Relaxed structures: P42/mnm TiO2(110) on I41/amd ScVO4(100)

2 cells of TiO2(110) on 1 of ScVO4(100), with [001] along [001]; the film is strained by +4.4% and +3.4% in the plane and −1.1% along its normal. The learned potential PET-MAD placed the film on the substrate, for up to three pairs of terminations. DFT then relaxed up to 6 Å on each side of the interface, with the rest of the substrate held and the rest of the film rigid, and the same atoms of each slab alone.

The interface (96 O, 12 Sc, 24 Ti and 12 V atoms), relaxed in r2SCAN+rVV10:
144
Lattice="6.1175 0 0 0 6.7749 0 0 0 51.84" pbc="T T F"
O 4.899 3.384 6.604
O 5.814 6.774 6.606
O 3.472 1.291 7.706
O 1.122 2.09 7.703
O 1.123 4.68 7.7
O 3.473 5.478 7.702
V 6.099 3.385 7.751
V 4.614 6.772 7.754
Sc 3.128 3.385 7.926
Sc 1.468 6.772 7.924
O 5.047 3.386 9.134
O 5.665 6.769 9.137
O 2.638 3.387 9.921
O 1.953 6.771 9.922
V 3.06 0 11.225
O 4.147 1.305 11.223
O 0.444 2.082 11.224
V 1.531 3.386 11.224
Sc 4.611 3.388 11.198
O 0.441 4.69 11.225
O 4.147 5.47 11.228
Sc 6.102 6.774 11.2
O 1.966 0 12.521
O 2.622 3.387 12.521
O 5.681 0 13.292
O 5.025 3.387 13.292
Sc 1.529 0 14.6
V 4.588 0 14.6
O 3.495 1.309 14.6
O 1.093 2.079 14.6
V 0 3.387 14.6
Sc 3.059 3.387 14.6
O 1.093 4.696 14.6
O 3.495 5.466 14.6
O 5.681 0 15.909
O 5.025 3.387 15.909
O 1.966 0 16.679
O 2.622 3.387 16.679
Sc 0 0 17.988
V 3.059 0 17.988
O 4.152 1.309 17.988
O 0.436 2.079 17.988
V 1.529 3.387 17.988
Sc 4.588 3.387 17.988
O 0.436 4.696 17.988
O 4.152 5.466 17.988
O 1.966 0 19.296
O 2.622 3.387 19.296
O 5.681 0 20.067
O 5.025 3.387 20.067
O 3.556 5.414 21.226
Sc 1.464 0.008 21.311
O 3.529 1.35 21.255
V 4.562 -0.001 21.363
O 1.047 2.103 21.372
Sc 2.938 3.389 21.403
V 6.053 3.397 21.397
O 1.051 4.684 21.356
O 5.721 0.019 22.654
O 4.927 3.414 22.722
O 2.427 6.714 23.107
O 2.249 3.408 23.564
Sc 4.179 3.55 24.64
V 2.71 0.22 24.719
O 4.037 1.365 24.74
Sc 5.684 0.063 24.778
O 4.09 5.551 24.824
O 1.129 5.361 24.935
O 1.324 1.218 25.009
V 1.343 3.683 25.036
O 5.897 3.268 25.764
O 2.652 3.484 26.121
O 2.69 6.681 26.844
O 5.73 6.756 26.872
O 1.195 2.099 28.032
O 4.245 2.1 27.984
O 4.252 4.64 27.992
O 1.087 4.673 28.003
Ti 1.145 6.533 27.972
Ti 4.191 6.489 27.984
Ti 2.778 3.192 28.116
Ti 5.834 3.247 28.091
O 2.698 6.694 29.3
O 5.753 6.71 29.317
O 2.708 3.393 29.981
O 5.766 3.357 29.962
Ti 2.711 0.134 31.193
Ti 5.77 0.132 31.179
O 1.183 1.238 31.221
O 4.227 1.239 31.223
O 1.165 5.403 31.248
O 4.232 5.403 31.249
Ti 1.174 3.606 31.263
Ti 4.232 3.605 31.266
O 2.705 3.362 32.447
O 5.763 3.362 32.447
O 2.705 6.748 33.181
O 5.763 6.748 33.181
O 1.174 2.057 34.418
O 4.233 2.057 34.418
Ti 2.705 3.363 34.42
Ti 5.764 3.363 34.42
O 1.177 4.665 34.42
O 4.236 4.665 34.42
Ti 1.175 6.75 34.42
Ti 4.234 6.75 34.42
O 2.705 6.749 35.657
O 5.763 6.749 35.657
O 2.705 3.36 36.39
O 5.763 3.36 36.39
O 1.177 1.278 37.629
O 4.236 1.278 37.629
Ti 1.175 3.363 37.629
Ti 4.234 3.363 37.629
O 1.174 5.445 37.628
O 4.233 5.445 37.628
Ti 2.705 6.75 37.63
Ti 5.764 6.75 37.63
O 2.705 3.362 38.867
O 5.763 3.362 38.867
O 2.705 6.748 39.6
O 5.763 6.748 39.6
Ti 1.173 0.233 40.731
Ti 4.231 0.233 40.731
O 1.174 2.004 40.799
O 4.233 2.004 40.799
O 1.179 4.654 40.85
O 4.238 4.654 40.85
Ti 2.713 3.543 40.919
Ti 5.772 3.543 40.919
O 2.707 0.011 42.074
O 5.766 0.011 42.074
O 2.704 3.315 42.746
O 5.763 3.315 42.746
Ti 2.706 6.764 43.869
Ti 5.764 6.764 43.869
O 1.202 5.416 44.133
O 4.261 5.416 44.133
O 1.192 1.117 44.188
O 4.251 1.117 44.188
Ti 1.22 3.463 44.204
Ti 4.279 3.463 44.204
O 2.73 3.34 45.219
O 5.788 3.34 45.219

The strained slab of P42/mnm TiO2(110) alone (48 O and 24 Ti atoms), relaxed in r2SCAN+rVV10:
72
Lattice="6.1175 0 0 0 6.7749 0 0 0 32" pbc="T T F"
O 2.693 6.752 6.812
O 5.752 6.752 6.812
Ti 1.145 0.138 7.821
Ti 4.204 0.136 7.821
O 1.161 2.081 7.851
O 4.22 2.082 7.851
O 1.175 4.554 7.883
O 4.234 4.556 7.884
Ti 2.724 3.423 8.153
Ti 5.782 3.423 8.153
O 2.724 0.007 9.282
O 5.784 0.007 9.282
O 2.719 3.336 9.949
O 5.777 3.336 9.949
Ti 2.721 6.562 11.108
Ti 5.78 6.562 11.108
O 1.193 1.325 11.224
O 4.252 1.325 11.224
O 1.192 5.453 11.184
O 4.251 5.453 11.184
Ti 1.192 3.102 11.29
Ti 4.251 3.102 11.288
O 2.722 3.354 12.425
O 5.781 3.354 12.425
O 2.722 6.74 13.159
O 5.781 6.74 13.159
O 1.192 2.05 14.396
O 4.25 2.05 14.396
Ti 2.723 3.356 14.398
Ti 5.782 3.356 14.398
O 1.194 4.658 14.398
O 4.253 4.658 14.398
Ti 1.193 6.743 14.398
Ti 4.252 6.743 14.398
O 2.722 6.742 15.635
O 5.781 6.742 15.635
O 2.722 3.353 16.368
O 5.781 3.353 16.368
O 1.194 1.27 17.608
O 4.253 1.27 17.608
Ti 1.193 3.356 17.607
Ti 4.252 3.356 17.607
O 1.192 5.438 17.606
O 4.25 5.438 17.606
Ti 2.723 6.743 17.608
Ti 5.782 6.743 17.608
O 2.722 3.354 18.845
O 5.781 3.354 18.845
O 2.722 6.74 19.578
O 5.781 6.74 19.578
Ti 1.19 0.226 20.709
Ti 4.249 0.226 20.709
O 1.191 1.997 20.777
O 4.25 1.997 20.777
O 1.197 4.647 20.828
O 4.256 4.647 20.828
Ti 2.731 3.536 20.897
Ti 5.789 3.536 20.897
O 2.725 0.004 22.052
O 5.784 0.004 22.052
O 2.721 3.308 22.724
O 5.78 3.308 22.724
Ti 2.723 6.757 23.847
Ti 5.782 6.757 23.847
O 1.22 5.409 24.111
O 4.278 5.409 24.111
O 1.21 1.109 24.166
O 4.269 1.109 24.166
Ti 1.237 3.456 24.182
Ti 4.296 3.456 24.182
O 2.747 3.332 25.197
O 5.806 3.332 25.197
